Relaxed structures from a DFT study of O at the Σ13 (431)[-111] symmetric tilt grain boundary in fcc Cu

They can include metastable forms and reference structures, such as a clean host or a free molecule. Learned potentials proposed many of the starting structures, and made any amorphous part.

A slab (Cu204), relaxed in r2SCAN with the first 30 atoms held:
204
Lattice="8.2576 5.2632 0 -2.0644 10.5264 0 0 0 36.46" pbc="T T F"
Cu -0.029 3.389 15.951
Cu 2.035 8.652 15.951
Cu 4.101 13.914 15.951
Cu 2.105 2.071 16.213
Cu 4.17 7.334 16.213
Cu 6.234 12.597 16.213
Cu 0.033 5.803 16.358
Cu 6.226 5.803 16.358
Cu 2.098 11.066 16.358
Cu -0.005 1.479 17.526
Cu 4.051 5.285 17.508
Cu 2.059 6.742 17.526
Cu -0.078 10.548 17.508
Cu 6.115 10.548 17.508
Cu 4.125 12.004 17.526
Cu 4.105 2.859 17.551
Cu 1.799 4.215 17.596
Cu -0.025 8.122 17.551
Cu 6.169 8.122 17.551
Cu 3.864 9.479 17.596
Cu 5.928 14.742 17.596
Cu 0.005 5.762 18.693
Cu 6.199 5.762 18.693
Cu 2.071 11.025 18.693
Cu 2.086 2.026 18.859
Cu 4.151 7.29 18.859
Cu 6.215 12.553 18.859
Cu -0.052 3.346 19.14
Cu 2.012 8.609 19.14
Cu 4.077 13.871 19.14
Cu 4.168 4.812 6.499
Cu 0.04 10.075 6.499
Cu 6.233 10.076 6.499
Cu 0.013 3.402 6.796
Cu 2.078 8.665 6.796
Cu 4.142 13.928 6.796
Cu 2.068 1.976 7.095
Cu 4.132 7.239 7.095
Cu 6.197 12.502 7.095
Cu 0.014 5.822 7.392
Cu 6.207 5.822 7.392
Cu 2.079 11.086 7.392
Cu 2.069 4.394 7.723
Cu 4.133 9.657 7.723
Cu 6.198 14.921 7.723
Cu 4.125 2.949 8.06
Cu -0.004 8.213 8.06
Cu 6.189 8.213 8.059
Cu -0.002 1.538 8.403
Cu 2.062 6.802 8.403
Cu 4.127 12.065 8.403
Cu 4.124 5.417 8.816
Cu -0.005 10.68 8.816
Cu 6.188 10.68 8.816
Cu 0.011 3.989 9.157
Cu 6.205 3.989 9.157
Cu 2.076 9.252 9.157
Cu 2.072 2.584 9.513
Cu 4.136 7.847 9.513
Cu 6.201 13.11 9.514
Cu 0.022 6.426 9.843
Cu 6.216 6.426 9.843
Cu 2.087 11.689 9.843
Cu 2.08 5.01 10.207
Cu 4.145 10.273 10.207
Cu 6.209 15.536 10.207
Cu 4.139 3.583 10.53
Cu 0.01 8.846 10.53
Cu 6.204 8.846 10.53
Cu 0.018 2.171 10.907
Cu 2.083 7.434 10.908
Cu 4.147 12.697 10.908
Cu 4.154 6.024 11.25
Cu 0.025 11.288 11.25
Cu 6.218 11.288 11.25
Cu 0.021 4.595 11.588
Cu 6.214 4.595 11.588
Cu 2.085 9.858 11.588
Cu 2.073 3.185 11.971
Cu 4.138 8.448 11.971
Cu 6.202 13.712 11.971
Cu 0.03 7.029 12.297
Cu 6.223 7.028 12.297
Cu 2.095 12.292 12.297
Cu 0.039 0.354 12.669
Cu 2.103 5.617 12.669
Cu 4.167 10.88 12.669
Cu 4.14 4.178 12.952
Cu 0.011 9.442 12.952
Cu 6.204 9.442 12.952
Cu 0.018 2.779 13.397
Cu 2.082 8.042 13.397
Cu 4.147 13.305 13.397
Cu 2.107 1.384 13.715
Cu 4.171 6.647 13.715
Cu 6.236 11.91 13.715
Cu 0.046 5.196 14.009
Cu 6.239 5.196 14.009
Cu 2.11 10.459 14.009
Cu 2.052 3.8 14.466
Cu 4.116 9.063 14.466
Cu 6.18 14.326 14.466
Cu 0.03 7.641 14.771
Cu 6.223 7.641 14.771
Cu 2.094 12.904 14.771
Cu 0.074 0.946 15.131
Cu 2.139 6.21 15.131
Cu 4.203 11.473 15.131
Cu 4.161 4.747 15.293
Cu 0.032 10.011 15.293
Cu 6.226 10.01 15.293
Cu 4.114 4.694 19.724
Cu -0.014 9.957 19.724
Cu 6.179 9.957 19.724
Cu 0.04 0.892 19.914
Cu 2.105 6.155 19.914
Cu 4.169 11.418 19.914
Cu 0.002 7.59 20.292
Cu 6.195 7.591 20.292
Cu 2.066 12.854 20.292
Cu 2.021 3.751 20.602
Cu 4.086 9.014 20.602
Cu 6.15 14.278 20.602
Cu 0.004 5.144 21.045
Cu 6.197 5.144 21.045
Cu 2.068 10.407 21.045
Cu 2.072 1.325 21.339
Cu 4.136 6.588 21.339
Cu 6.201 11.851 21.339
Cu -0.01 2.721 21.667
Cu 2.054 7.984 21.667
Cu 4.119 13.248 21.667
Cu 4.11 4.127 22.088
Cu -0.019 9.39 22.088
Cu 6.174 9.39 22.088
Cu 0.003 0.299 22.384
Cu 2.068 5.562 22.384
Cu 4.132 10.825 22.385
Cu -0.003 6.974 22.758
Cu 6.19 6.974 22.758
Cu 2.061 12.237 22.758
Cu 2.046 3.13 23.089
Cu 4.111 8.393 23.089
Cu 6.175 13.656 23.089
Cu -0.01 4.54 23.464
Cu 6.183 4.54 23.465
Cu 2.054 9.803 23.465
Cu 4.121 5.966 23.801
Cu -0.008 11.229 23.801
Cu 6.185 11.229 23.801
Cu -0.01 2.119 24.142
Cu 2.055 7.382 24.142
Cu 4.119 12.645 24.143
Cu 4.113 3.531 24.514
Cu -0.016 8.794 24.514
Cu 6.177 8.794 24.514
Cu 2.052 4.952 24.847
Cu 4.116 10.216 24.848
Cu 6.181 15.479 24.848
Cu -0.011 6.367 25.207
Cu 6.182 6.368 25.208
Cu 2.053 11.631 25.207
Cu 2.046 2.518 25.556
Cu 4.111 7.782 25.556
Cu 6.175 13.045 25.556
Cu -0.019 3.935 25.914
Cu 6.174 3.935 25.914
Cu 2.045 9.198 25.914
Cu 4.11 5.359 26.257
Cu -0.019 10.622 26.256
Cu 6.174 10.622 26.257
Cu -0.013 1.515 26.605
Cu 2.052 6.778 26.604
Cu 4.116 12.041 26.605
Cu 4.105 2.929 26.952
Cu -0.024 8.192 26.952
Cu 6.169 8.193 26.952
Cu 2.043 4.339 27.289
Cu 4.107 9.602 27.289
Cu 6.172 14.866 27.289
Cu -0.038 5.762 27.641
Cu 6.156 5.762 27.641
Cu 2.027 11.025 27.641
Cu 2.03 1.886 28.056
Cu 4.094 7.149 28.056
Cu 6.159 12.413 28.056
Cu -0.036 3.298 28.392
Cu 2.029 8.561 28.392
Cu 4.093 13.825 28.392
Cu 4.101 4.742 28.735
Cu -0.028 10.005 28.735
Cu 6.166 10.005 28.735
Cu -0.019 0.907 29.057
Cu 2.045 6.17 29.057
Cu 4.109 11.433 29.057
Cu -0.027 7.585 29.364
Cu 6.166 7.585 29.364
Cu 2.037 12.848 29.364
Cu 2.044 3.752 29.655
Cu 4.108 9.015 29.655
Cu 6.173 14.279 29.655
Cu 0.008 5.157 29.958
Cu 6.202 5.158 29.959
Cu 2.072 10.42 29.958
